Relaxed structures from a DFT study of an adatom of Mg on free-standing monolayer 2H-WSe2

They can include metastable forms and reference structures, such as a clean host or a free molecule. Learned potentials proposed many of the starting structures, and made any amorphous part.

A slab (MgSe72W36, charge +1, net moment 1 μB), relaxed in HSE06:
109
Lattice="19.7233 0 0 -9.8616 17.0809 0 0 0 19" pbc="T T F"
Se 0 1.894 6.892
Se 3.291 1.9 6.867
Se 6.575 1.899 6.859
Se 9.862 1.898 6.854
Se 13.148 1.899 6.859
Se 16.433 1.9 6.867
Se -1.646 4.74 6.866
Se 1.647 4.74 6.866
Se 4.933 4.744 6.859
Se 8.219 4.745 6.854
Se 11.504 4.745 6.854
Se 14.791 4.745 6.859
Se -3.288 7.591 6.856
Se 0 7.587 6.86
Se 3.288 7.591 6.856
Se 6.575 7.591 6.854
Se 9.862 7.59 6.854
Se 13.148 7.591 6.854
Se -4.931 10.438 6.856
Se -1.644 10.438 6.856
Se 1.644 10.438 6.856
Se 4.931 10.438 6.856
Se 8.219 10.436 6.859
Se 11.504 10.436 6.859
Se -6.58 13.285 6.867
Se -3.291 13.287 6.86
Se 0 13.285 6.856
Se 3.291 13.287 6.86
Se 6.58 13.285 6.866
Se 9.862 13.281 6.867
Se -8.221 16.134 6.893
Se -4.933 16.136 6.867
Se -1.644 16.132 6.856
Se 1.644 16.132 6.856
Se 4.934 16.136 6.867
Se 8.221 16.134 6.893
W 3.3 0.014 8.538
W 6.579 0.002 8.523
W 9.862 0.001 8.518
W 13.144 0.002 8.523
W 16.423 0.014 8.537
W 8.22 2.849 8.518
W 11.503 2.849 8.518
W 1.662 2.851 8.537
W 4.937 2.85 8.526
W 14.786 2.85 8.526
W 18.061 2.851 8.537
W 0 5.69 8.527
W 3.292 5.697 8.522
W 6.578 5.694 8.518
W 9.862 5.693 8.516
W 13.146 5.694 8.518
W 16.432 5.697 8.522
W -4.932 8.54 8.518
W -1.645 8.54 8.519
W 1.645 8.54 8.519
W 4.932 8.54 8.518
W 8.219 8.537 8.518
W 11.505 8.537 8.518
W -3.288 11.386 8.519
W 0 11.387 8.518
W 3.288 11.386 8.519
W 6.574 11.382 8.523
W 9.862 11.38 8.526
W 13.149 11.382 8.523
W -4.934 14.235 8.527
W -1.643 14.235 8.519
W 1.643 14.235 8.519
W 4.934 14.235 8.527
W 8.224 14.216 8.537
W 11.499 14.216 8.538
W 0 0 8.554
Se 0 1.935 10.198
Se 3.309 1.91 10.201
Se 6.585 1.901 10.185
Se 9.862 1.899 10.181
Se 13.138 1.901 10.184
Se 16.414 1.91 10.201
Se 8.221 4.746 10.18
Se 11.503 4.746 10.18
Se -1.652 4.76 10.19
Se 1.652 4.76 10.19
Se 4.939 4.752 10.184
Se 14.785 4.752 10.184
Se -3.29 7.596 10.182
Se 0 7.595 10.183
Se 3.29 7.596 10.182
Se 6.575 7.591 10.181
Se 9.862 7.588 10.18
Se 13.148 7.591 10.181
Se -4.928 10.434 10.182
Se -1.643 10.439 10.181
Se 1.643 10.439 10.181
Se 4.928 10.434 10.182
Se 8.215 10.427 10.185
Se 11.508 10.427 10.185
Se -6.565 13.269 10.19
Se -3.284 13.283 10.183
Se 0 13.284 10.181
Se 3.284 13.283 10.183
Se 6.565 13.269 10.19
Se 9.862 13.26 10.201
Se -8.186 16.113 10.198
Se -4.913 16.131 10.19
Se -1.638 16.131 10.183
Se 1.638 16.131 10.182
Se 4.913 16.132 10.19
Se 8.186 16.113 10.198
Mg 0 0.002 12.146

A slab (MgSe72W36, charge +1, net moment 1 μB), relaxed in HSE06:
109
Lattice="19.7233 0 0 -9.8616 17.0809 0 0 0 19" pbc="T T F"
Se 9.862 1.899 6.843
Se 8.218 4.745 6.842
Se 11.505 4.745 6.842
Se -3.288 7.59 6.846
Se 0 7.585 6.85
Se 3.288 7.59 6.846
Se 6.575 7.591 6.844
Se 9.862 7.591 6.842
Se 13.148 7.591 6.843
Se -4.932 10.438 6.845
Se -1.644 10.437 6.843
Se 1.645 10.437 6.844
Se 4.933 10.438 6.846
Se 11.504 10.438 6.85
Se -3.292 13.288 6.849
Se 0 13.286 6.843
Se 3.293 13.288 6.849
Se -1.644 16.133 6.845
Se 1.645 16.133 6.845
Se 0 1.893 6.89
Se 3.29 1.899 6.863
Se 6.574 1.899 6.85
Se 13.149 1.899 6.85
Se 16.434 1.899 6.863
Se -1.646 4.738 6.861
Se 1.646 4.738 6.861
Se 4.932 4.744 6.851
Se 14.792 4.744 6.85
Se 8.22 10.438 6.85
Se -6.581 13.286 6.86
Se 6.581 13.286 6.86
Se 9.862 13.282 6.863
Se -8.222 16.134 6.89
Se -4.935 16.137 6.86
Se 4.935 16.137 6.86
Se 8.222 16.134 6.89
W 3.3 0.014 8.534
W 6.58 0.002 8.514
W 9.862 0.002 8.506
W 13.144 0.002 8.514
W 16.423 0.014 8.534
W 8.221 2.849 8.507
W 11.503 2.849 8.507
W 1.662 2.851 8.534
W 4.937 2.85 8.52
W 14.786 2.85 8.52
W 18.061 2.851 8.534
W 0 5.691 8.52
W 3.292 5.697 8.515
W 6.578 5.695 8.508
W 9.862 5.694 8.505
W 13.146 5.694 8.507
W 16.432 5.697 8.515
W -4.932 8.539 8.507
W -1.645 8.54 8.508
W 1.645 8.54 8.508
W 4.932 8.54 8.507
W 8.219 8.537 8.507
W 11.505 8.537 8.507
W -3.288 11.386 8.507
W 0 11.387 8.504
W 3.288 11.386 8.507
W 6.574 11.382 8.514
W 9.862 11.38 8.519
W 13.15 11.382 8.514
W -4.933 14.235 8.519
W -1.643 14.235 8.507
W 1.643 14.235 8.507
W 4.933 14.235 8.519
W 8.224 14.216 8.534
W 11.5 14.216 8.534
W 0 0 8.552
Se 0 1.935 10.195
Se 3.31 1.911 10.197
Se 6.587 1.901 10.176
Se 9.862 1.899 10.17
Se 13.137 1.901 10.176
Se 16.413 1.911 10.197
Se 8.221 4.746 10.169
Se 11.502 4.746 10.169
Se -1.653 4.762 10.185
Se 1.653 4.762 10.185
Se 4.94 4.753 10.176
Se 14.784 4.753 10.176
Se -3.289 7.597 10.172
Se 0 7.597 10.172
Se 3.29 7.597 10.172
Se 6.576 7.591 10.17
Se 9.862 7.588 10.169
Se 13.148 7.591 10.17
Se -4.927 10.433 10.172
Se -1.642 10.439 10.168
Se 1.643 10.439 10.168
Se 4.927 10.433 10.172
Se 8.215 10.426 10.176
Se 11.509 10.426 10.176
Se -6.563 13.268 10.184
Se -3.282 13.282 10.172
Se 0 13.284 10.168
Se 3.282 13.282 10.172
Se 6.564 13.268 10.184
Se 9.862 13.259 10.197
Se -8.185 16.113 10.195
Se -4.911 16.131 10.184
Se -1.637 16.131 10.172
Se 1.637 16.131 10.171
Se 4.911 16.131 10.184
Se 8.185 16.113 10.195
Mg 0.001 0 12.158

A slab (MgSe72W36), relaxed in HSE06:
109
Lattice="19.7233 0 0 -9.8616 17.0809 0 0 0 19" pbc="T T F"
Se 0 1.891 6.325
Se 3.287 1.897 6.317
Se 6.574 1.898 6.313
Se 9.862 1.898 6.312
Se 13.149 1.898 6.313
Se 16.437 1.897 6.317
Se -1.643 4.741 6.316
Se 1.644 4.741 6.316
Se 4.931 4.744 6.313
Se 8.218 4.745 6.312
Se 11.505 4.745 6.312
Se 14.793 4.744 6.313
Se -3.287 7.591 6.313
Se 0 7.59 6.314
Se 3.287 7.591 6.313
Se 6.574 7.591 6.312
Se 9.862 7.591 6.312
Se 13.149 7.591 6.312
Se -4.931 10.439 6.313
Se -1.644 10.438 6.313
Se 1.644 10.438 6.313
Se 4.931 10.439 6.313
Se 8.218 10.438 6.313
Se 11.505 10.438 6.313
Se -6.577 13.287 6.316
Se -3.289 13.286 6.314
Se 0 13.285 6.313
Se 3.289 13.286 6.314
Se 6.577 13.287 6.316
Se 9.862 13.286 6.317
Se -8.224 16.135 6.325
Se -4.934 16.133 6.316
Se -1.644 16.132 6.313
Se 1.644 16.132 6.313
Se 4.934 16.133 6.316
Se 8.224 16.135 6.325
W 0 0 7.996
W 3.288 0.002 7.98
W 6.575 0 7.975
W 9.862 0 7.974
W 13.148 0 7.975
W 16.436 0.002 7.98
W 1.646 2.846 7.98
W 4.933 2.848 7.975
W 8.219 2.847 7.973
W 11.505 2.847 7.973
W 14.791 2.848 7.975
W 18.078 2.846 7.98
W -3.288 5.694 7.975
W 0 5.693 7.977
W 3.288 5.694 7.975
W 6.575 5.694 7.973
W 9.862 5.694 7.973
W 13.149 5.694 7.973
W -4.931 8.54 7.974
W -1.644 8.54 7.974
W 1.644 8.54 7.974
W 4.931 8.54 7.974
W 8.218 8.54 7.973
W 11.505 8.54 7.973
W -6.574 11.386 7.975
W -3.287 11.387 7.974
W 0 11.387 7.974
W 3.288 11.387 7.974
W 6.575 11.386 7.975
W 9.862 11.385 7.975
W -4.931 14.234 7.977
W -1.644 14.234 7.974
W 1.644 14.234 7.974
W 4.932 14.234 7.977
W 8.22 14.233 7.98
W 11.504 14.233 7.98
Se 0 1.905 9.65
Se 3.293 1.901 9.642
Se 6.577 1.899 9.636
Se 9.862 1.898 9.635
Se 13.147 1.899 9.636
Se 16.431 1.901 9.642
Se -1.645 4.747 9.639
Se 1.645 4.747 9.639
Se 4.933 4.746 9.636
Se 8.219 4.745 9.635
Se 11.505 4.745 9.635
Se 14.791 4.746 9.636
Se -3.288 7.592 9.636
Se 0 7.592 9.636
Se 3.288 7.592 9.636
Se 6.575 7.591 9.635
Se 9.862 7.591 9.635
Se 13.149 7.591 9.635
Se -4.93 10.437 9.636
Se -1.643 10.438 9.636
Se 1.644 10.438 9.636
Se 4.931 10.437 9.636
Se 8.218 10.436 9.636
Se 11.506 10.436 9.636
Se -6.573 13.283 9.639
Se -3.287 13.285 9.636
Se 0 13.285 9.636
Se 3.287 13.285 9.636
Se 6.573 13.283 9.639
Se 9.862 13.279 9.642
Se -8.211 16.128 9.65
Se -4.928 16.132 9.639
Se -1.643 16.132 9.636
Se 1.643 16.132 9.636
Se 4.928 16.132 9.639
Se 8.212 16.128 9.65
Mg 0 -0.002 12.688

A slab (MgSe72W36), relaxed in HSE06:
109
Lattice="19.7233 0 0 -9.8616 17.0809 0 0 0 19" pbc="T T F"
Se 0 1.891 6.33
Se 3.286 1.897 6.322
Se 6.574 1.898 6.317
Se 9.862 1.898 6.316
Se 13.149 1.898 6.317
Se 16.437 1.897 6.322
Se -1.643 4.741 6.321
Se 1.643 4.741 6.321
Se 4.931 4.745 6.317
Se 8.218 4.745 6.316
Se 11.505 4.745 6.316
Se 14.793 4.745 6.317
Se -3.287 7.591 6.317
Se 0 7.59 6.318
Se 3.287 7.591 6.317
Se 6.574 7.592 6.316
Se 9.862 7.592 6.316
Se 13.149 7.592 6.316
Se -4.931 10.439 6.317
Se -1.644 10.438 6.317
Se 1.644 10.438 6.317
Se 4.931 10.439 6.317
Se 8.218 10.439 6.317
Se 11.505 10.439 6.317
Se -6.577 13.287 6.321
Se -3.289 13.286 6.318
Se 0 13.285 6.317
Se 3.289 13.286 6.318
Se 6.577 13.287 6.321
Se 9.862 13.287 6.322
Se -8.224 16.135 6.33
Se -4.934 16.134 6.321
Se -1.644 16.132 6.317
Se 1.644 16.132 6.317
Se 4.934 16.134 6.321
Se 8.224 16.135 6.33
W 0 0 8.001
W 3.288 0.002 7.985
W 6.575 0.001 7.979
W 9.862 0 7.978
W 13.148 0.001 7.979
W 16.436 0.002 7.985
W 1.646 2.846 7.985
W 4.933 2.848 7.98
W 8.218 2.847 7.977
W 11.505 2.847 7.977
W 14.79 2.848 7.979
W 18.078 2.846 7.984
W -3.288 5.694 7.979
W 0 5.693 7.981
W 3.288 5.694 7.979
W 6.575 5.694 7.977
W 9.862 5.694 7.977
W 13.149 5.694 7.977
W -4.931 8.541 7.978
W -1.644 8.54 7.979
W 1.644 8.54 7.979
W 4.931 8.541 7.978
W 8.218 8.54 7.977
W 11.505 8.54 7.977
W -6.575 11.387 7.98
W -3.287 11.387 7.979
W 0 11.387 7.978
W 3.287 11.387 7.979
W 6.575 11.387 7.98
W 9.862 11.385 7.98
W -4.932 14.235 7.981
W -1.644 14.234 7.979
W 1.644 14.234 7.979
W 4.932 14.235 7.981
W 8.22 14.233 7.985
W 11.504 14.233 7.985
Se 3.293 1.901 9.646
Se 6.577 1.899 9.64
Se 9.862 1.898 9.639
Se 13.147 1.899 9.64
Se 16.43 1.901 9.646
Se -1.645 4.747 9.643
Se 1.645 4.747 9.643
Se 4.933 4.746 9.64
Se 8.219 4.745 9.639
Se 11.505 4.745 9.639
Se 14.79 4.746 9.64
Se -3.288 7.592 9.64
Se 0 7.592 9.64
Se 3.288 7.592 9.64
Se 6.575 7.591 9.639
Se 9.862 7.591 9.639
Se 13.149 7.591 9.639
Se -4.93 10.438 9.64
Se -1.643 10.439 9.64
Se 1.644 10.439 9.64
Se 4.931 10.438 9.64
Se 8.218 10.436 9.641
Se 11.505 10.436 9.641
Se -6.573 13.283 9.643
Se -3.287 13.285 9.64
Se 0 13.285 9.64
Se 3.287 13.285 9.64
Se 6.573 13.283 9.643
Se 9.862 13.279 9.646
Se -4.928 16.132 9.643
Se -1.643 16.132 9.64
Se 1.643 16.132 9.64
Se 4.928 16.132 9.643
Se 0 1.906 9.654
Se -8.211 16.128 9.655
Se 8.211 16.128 9.655
Mg -9.859 17.076 12.684

A slab (MgSe72W36, charge +2), relaxed in rev-vdW-DF2:
109
Lattice="19.8263 0 0 -9.9132 17.1701 0 0 0 19" pbc="T T F"
Se 3.31 1.911 7.025
Se 6.609 1.911 7.005
Se 9.913 1.91 6.994
Se 13.217 1.911 7.005
Se 16.516 1.911 7.025
Se -1.657 4.762 7.021
Se 1.657 4.762 7.021
Se 4.96 4.768 7.005
Se 8.262 4.77 6.992
Se 11.564 4.77 6.992
Se 14.867 4.768 7.005
Se -3.306 7.629 6.998
Se 0 7.622 7.005
Se 3.306 7.629 6.998
Se 6.611 7.63 6.994
Se 9.913 7.63 6.992
Se 13.215 7.63 6.994
Se -4.959 10.492 6.998
Se -1.654 10.492 6.996
Se 1.654 10.492 6.996
Se 4.959 10.492 6.998
Se 8.264 10.491 7.005
Se 11.563 10.491 7.005
Se 9.913 13.348 7.025
Se -6.617 13.354 7.021
Se -3.312 13.359 7.005
Se 0 13.356 6.996
Se 3.312 13.359 7.005
Se 6.617 13.354 7.021
Se -4.961 16.224 7.021
Se -1.653 16.219 6.998
Se 1.653 16.219 6.998
Se 4.961 16.224 7.021
Se 0 1.908 7.064
Se -8.261 16.216 7.064
Se 8.261 16.216 7.064
W 0 0 8.736
W 3.329 0.021 8.724
W 6.619 0.005 8.691
W 9.913 0.004 8.679
W 13.208 0.005 8.691
W 16.497 0.021 8.723
W 1.683 2.872 8.723
W 4.969 2.869 8.7
W 8.266 2.866 8.68
W 11.56 2.866 8.68
W 14.857 2.869 8.7
W 18.144 2.872 8.724
W 0 5.72 8.7
W 3.313 5.73 8.691
W 6.615 5.725 8.68
W 9.913 5.723 8.676
W 13.211 5.725 8.68
W 16.513 5.73 8.691
W -1.655 8.585 8.681
W 1.655 8.585 8.681
W 4.961 8.583 8.679
W 8.263 8.578 8.68
W 11.564 8.579 8.68
W 14.866 8.583 8.679
W -3.306 11.445 8.681
W 0 11.447 8.677
W 3.306 11.445 8.681
W 6.608 11.436 8.691
W 9.913 11.433 8.7
W 13.219 11.436 8.691
W -4.959 14.31 8.7
W -1.651 14.311 8.681
W 1.651 14.311 8.681
W 4.959 14.31 8.7
W 8.267 14.277 8.723
W 11.559 14.277 8.723
Se 3.34 1.928 10.4
Se 6.63 1.913 10.373
Se 9.913 1.91 10.364
Se 13.196 1.913 10.373
Se 16.486 1.928 10.4
Se 0 1.976 10.389
Se -1.669 4.804 10.386
Se 1.669 4.804 10.386
Se 4.972 4.786 10.373
Se 8.267 4.773 10.363
Se 11.559 4.773 10.363
Se 14.854 4.785 10.373
Se -3.31 7.642 10.367
Se 0 7.642 10.368
Se 3.31 7.642 10.367
Se 6.611 7.63 10.364
Se 9.913 7.624 10.363
Se 13.215 7.63 10.364
Se -4.95 10.483 10.367
Se -1.65 10.494 10.362
Se 1.65 10.494 10.362
Se 4.95 10.483 10.367
Se 8.255 10.471 10.373
Se 11.571 10.471 10.373
Se -6.587 13.323 10.386
Se -3.295 13.349 10.368
Se 3.295 13.349 10.368
Se 6.587 13.323 10.386
Se 9.913 13.314 10.4
Se 0 13.352 10.362
Se -8.201 16.182 10.389
Se -4.918 16.213 10.386
Se -1.64 16.215 10.367
Se 1.64 16.215 10.367
Se 4.918 16.213 10.386
Se 8.201 16.182 10.389
Mg 19.824 -0.002 12.008

A slab (MgSe72W36, charge +1, net moment 1 μB), relaxed in rev-vdW-DF2:
109
Lattice="19.8263 0 0 -9.9132 17.1701 0 0 0 19" pbc="T T F"
Se 3.308 1.909 6.837
Se 6.611 1.909 6.828
Se 9.915 1.908 6.823
Se 13.218 1.909 6.828
Se 16.519 1.91 6.838
Se -1.655 4.764 6.836
Se 1.656 4.763 6.837
Se 4.959 4.768 6.828
Se 8.262 4.769 6.821
Se 11.565 4.77 6.822
Se 14.868 4.77 6.828
Se -3.305 7.63 6.825
Se 0.001 7.625 6.83
Se 3.306 7.629 6.825
Se 6.61 7.629 6.823
Se 9.913 7.63 6.822
Se 13.217 7.631 6.823
Se -4.958 10.493 6.826
Se -1.652 10.492 6.825
Se 1.654 10.492 6.825
Se 4.958 10.492 6.826
Se 8.262 10.49 6.828
Se 11.564 10.491 6.828
Se 9.914 13.349 6.838
Se -6.614 13.354 6.837
Se -3.308 13.357 6.83
Se 0.001 13.355 6.825
Se 3.31 13.357 6.83
Se 6.615 13.354 6.837
Se -4.959 16.221 6.837
Se -1.651 16.217 6.825
Se 1.654 16.217 6.826
Se 4.961 16.221 6.838
Se 0 1.903 6.863
Se -8.264 16.217 6.863
Se 8.265 16.217 6.863
W 0 -0.001 8.544
W 3.318 0.014 8.527
W 6.615 0.002 8.512
W 9.914 0.002 8.506
W 13.214 0.003 8.512
W 16.51 0.015 8.527
W 1.672 2.865 8.527
W 4.964 2.865 8.516
W 8.265 2.864 8.506
W 11.564 2.864 8.506
W 14.863 2.866 8.516
W 18.155 2.866 8.527
W 0.001 5.719 8.517
W 3.31 5.725 8.512
W 6.613 5.723 8.506
W 9.914 5.723 8.504
W 13.214 5.725 8.506
W 16.517 5.727 8.512
W -1.653 8.584 8.508
W 1.655 8.584 8.508
W 4.959 8.583 8.506
W 8.262 8.58 8.507
W 11.565 8.581 8.507
W 14.868 8.584 8.506
W -3.305 11.446 8.508
W 0.001 11.446 8.506
W 3.306 11.445 8.508
W 6.609 11.44 8.512
W 9.913 11.437 8.516
W 13.218 11.441 8.512
W -4.959 14.31 8.517
W -1.651 14.31 8.508
W 1.653 14.31 8.508
W 4.96 14.31 8.517
W 8.267 14.289 8.528
W 11.56 14.288 8.527
Se 0 1.945 10.207
Se 3.328 1.92 10.211
Se 6.621 1.911 10.194
Se 9.915 1.909 10.189
Se 13.207 1.912 10.194
Se 16.5 1.921 10.212
Se -1.661 4.786 10.2
Se 1.662 4.785 10.2
Se 4.966 4.776 10.194
Se 8.265 4.77 10.188
Se 11.563 4.771 10.188
Se 14.861 4.778 10.194
Se -3.307 7.636 10.191
Se 0.001 7.635 10.191
Se 3.308 7.635 10.191
Se 6.611 7.629 10.189
Se 9.913 7.627 10.188
Se 13.216 7.631 10.189
Se -4.953 10.488 10.191
Se -1.651 10.493 10.189
Se 1.652 10.492 10.189
Se 4.954 10.487 10.191
Se 8.259 10.48 10.194
Se 11.568 10.481 10.194
Se -6.599 13.338 10.201
Se 6.6 13.337 10.201
Se 9.913 13.328 10.212
Se -3.3 13.353 10.191
Se 0.001 13.353 10.189
Se 3.301 13.352 10.192
Se -8.228 16.196 10.207
Se -4.937 16.216 10.2
Se -1.645 16.216 10.191
Se 1.648 16.216 10.191
Se 4.939 16.216 10.201
Se 8.228 16.196 10.207
Mg -0.001 -0.002 12.179

A slab (MgSe72W36), relaxed in r2SCAN+rVV10:
109
Lattice="19.7951 0 0 -9.8975 17.143 0 0 0 19" pbc="T T F"
Se 0 1.893 6.604
Se 3.298 1.904 6.592
Se 6.598 1.905 6.584
Se 9.897 1.904 6.582
Se 13.197 1.905 6.583
Se 16.497 1.904 6.592
Se -1.65 4.755 6.591
Se 1.65 4.755 6.591
Se 4.948 4.761 6.584
Se 8.248 4.762 6.581
Se 11.547 4.762 6.581
Se 14.847 4.761 6.584
Se -3.299 7.618 6.584
Se 0 7.615 6.586
Se 3.299 7.618 6.584
Se 6.598 7.619 6.582
Se 9.898 7.619 6.581
Se 13.197 7.619 6.582
Se -4.95 10.477 6.584
Se -1.65 10.476 6.584
Se 1.65 10.476 6.584
Se 4.95 10.477 6.584
Se 8.248 10.476 6.583
Se 11.547 10.476 6.584
Se -6.604 13.337 6.591
Se -3.303 13.335 6.586
Se 0 13.334 6.584
Se 3.303 13.335 6.586
Se 6.604 13.337 6.59
Se 9.898 13.335 6.591
Se -8.258 16.197 6.604
Se -4.954 16.194 6.591
Se -1.651 16.191 6.584
Se 1.651 16.191 6.584
Se 4.954 16.194 6.59
Se 8.258 16.197 6.604
W 9.898 0 8.248
W 8.249 2.858 8.247
W 11.546 2.858 8.247
W 6.599 5.714 8.247
W 9.897 5.714 8.246
W 13.196 5.715 8.247
W -4.949 8.571 8.248
W -1.65 8.571 8.249
W 1.65 8.571 8.249
W 4.949 8.571 8.248
W 8.248 8.57 8.247
W 11.547 8.57 8.247
W -3.3 11.428 8.249
W 0 11.428 8.248
W 3.3 11.429 8.249
W -1.65 14.286 8.249
W 1.65 14.286 8.249
W 0 0 8.287
W 3.299 0.005 8.259
W 6.6 0.001 8.251
W 13.195 0.001 8.25
W 16.496 0.006 8.258
W 1.654 2.854 8.259
W 4.953 2.859 8.251
W 14.842 2.859 8.25
W 18.141 2.854 8.259
W -3.301 5.714 8.251
W 0 5.711 8.254
W 3.301 5.715 8.251
W -6.599 11.427 8.251
W 6.599 11.427 8.25
W 9.898 11.424 8.25
W -4.951 14.287 8.254
W 4.951 14.287 8.254
W 8.253 14.283 8.258
W 11.542 14.284 8.259
Se 0 1.919 9.942
Se 3.31 1.911 9.927
Se 6.602 1.907 9.915
Se 9.898 1.905 9.912
Se 13.193 1.907 9.915
Se 16.485 1.911 9.927
Se -1.653 4.766 9.92
Se 1.653 4.766 9.92
Se 4.953 4.764 9.915
Se 8.249 4.763 9.912
Se 11.546 4.762 9.911
Se 14.842 4.764 9.915
Se -3.3 7.62 9.914
Se 0 7.62 9.915
Se 3.3 7.62 9.914
Se 6.599 7.619 9.912
Se 9.898 7.618 9.911
Se 13.196 7.618 9.912
Se -4.948 10.475 9.914
Se -1.649 10.476 9.913
Se 1.65 10.476 9.913
Se 4.948 10.475 9.914
Se 8.248 10.472 9.915
Se 11.547 10.471 9.915
Se -6.597 13.329 9.92
Se -3.299 13.333 9.915
Se 0 13.333 9.913
Se 3.299 13.333 9.915
Se 6.597 13.329 9.919
Se 9.898 13.321 9.927
Se -8.236 16.183 9.942
Se -4.943 16.191 9.92
Se -1.648 16.191 9.914
Se 1.648 16.191 9.914
Se 4.944 16.191 9.919
Se 8.235 16.183 9.941
Mg 19.792 -0.001 12.419

A slab (MgSe72W36), relaxed in rev-vdW-DF2:
109
Lattice="19.8263 0 0 -9.9132 17.1701 0 0 0 19" pbc="T T F"
Se 0 1.898 6.468
Se 3.304 1.907 6.458
Se 6.609 1.908 6.452
Se 9.914 1.907 6.451
Se 13.218 1.908 6.452
Se 16.523 1.907 6.458
Se -1.652 4.765 6.457
Se 1.652 4.765 6.457
Se 4.957 4.769 6.452
Se 8.261 4.769 6.45
Se 11.566 4.769 6.451
Se 14.87 4.769 6.452
Se -3.304 7.63 6.453
Se 0 7.628 6.454
Se 3.304 7.63 6.453
Se 6.609 7.631 6.451
Se 9.913 7.631 6.451
Se 13.218 7.631 6.451
Se -4.957 10.493 6.453
Se -1.652 10.493 6.453
Se 1.653 10.493 6.453
Se 4.957 10.493 6.453
Se 8.261 10.493 6.452
Se 11.566 10.493 6.452
Se -6.613 13.357 6.457
Se -3.306 13.356 6.454
Se 0 13.355 6.453
Se 3.307 13.356 6.454
Se 6.613 13.357 6.457
Se 9.913 13.355 6.458
Se -8.269 16.221 6.468
Se -4.96 16.219 6.457
Se -1.653 16.216 6.453
Se 1.653 16.216 6.453
Se 4.961 16.218 6.457
Se 8.27 16.221 6.468
W 3.305 0.004 8.141
W 6.61 0.001 8.135
W 9.914 0 8.133
W 13.217 0.001 8.135
W 16.522 0.004 8.141
W 1.656 2.86 8.141
W 4.96 2.864 8.134
W 8.262 2.862 8.132
W 11.565 2.862 8.132
W 14.867 2.864 8.134
W 18.171 2.86 8.141
W -3.306 5.724 8.135
W 0 5.721 8.137
W 3.306 5.724 8.135
W 6.61 5.724 8.132
W 9.914 5.723 8.131
W 13.217 5.724 8.132
W -4.956 8.585 8.133
W -1.652 8.585 8.134
W 1.653 8.585 8.134
W 4.957 8.585 8.133
W 8.261 8.584 8.132
W 11.566 8.584 8.132
W -6.609 11.445 8.135
W -3.305 11.447 8.134
W 0 11.447 8.134
W 3.305 11.447 8.134
W 6.61 11.445 8.135
W 9.913 11.443 8.134
W -4.958 14.309 8.137
W -1.652 14.309 8.134
W 1.653 14.309 8.134
W 4.959 14.309 8.137
W 8.264 14.306 8.141
W 11.563 14.306 8.141
W 0 0 8.164
Se 0 1.919 9.835
Se 3.313 1.913 9.824
Se 6.612 1.91 9.816
Se 9.914 1.908 9.814
Se 13.215 1.91 9.816
Se 16.514 1.912 9.824
Se -1.654 4.772 9.819
Se 1.655 4.772 9.819
Se 4.96 4.771 9.816
Se 8.262 4.77 9.813
Se 11.565 4.77 9.813
Se 14.867 4.771 9.816
Se -3.305 7.632 9.815
Se 0 7.632 9.816
Se 3.305 7.632 9.815
Se 6.61 7.631 9.814
Se 9.913 7.63 9.813
Se 13.217 7.631 9.814
Se -4.956 10.492 9.815
Se -1.652 10.493 9.815
Se 1.652 10.493 9.815
Se 4.957 10.492 9.815
Se 8.261 10.489 9.816
Se 11.565 10.49 9.816
Se 9.913 13.345 9.824
Se -6.607 13.351 9.819
Se -3.304 13.354 9.816
Se 0 13.354 9.815
Se 3.304 13.354 9.816
Se 6.608 13.351 9.819
Se -8.251 16.21 9.835
Se -4.953 16.217 9.819
Se -1.651 16.216 9.815
Se 1.651 16.216 9.815
Se 4.953 16.217 9.819
Se 8.251 16.21 9.835
Mg 0 -0.001 12.55
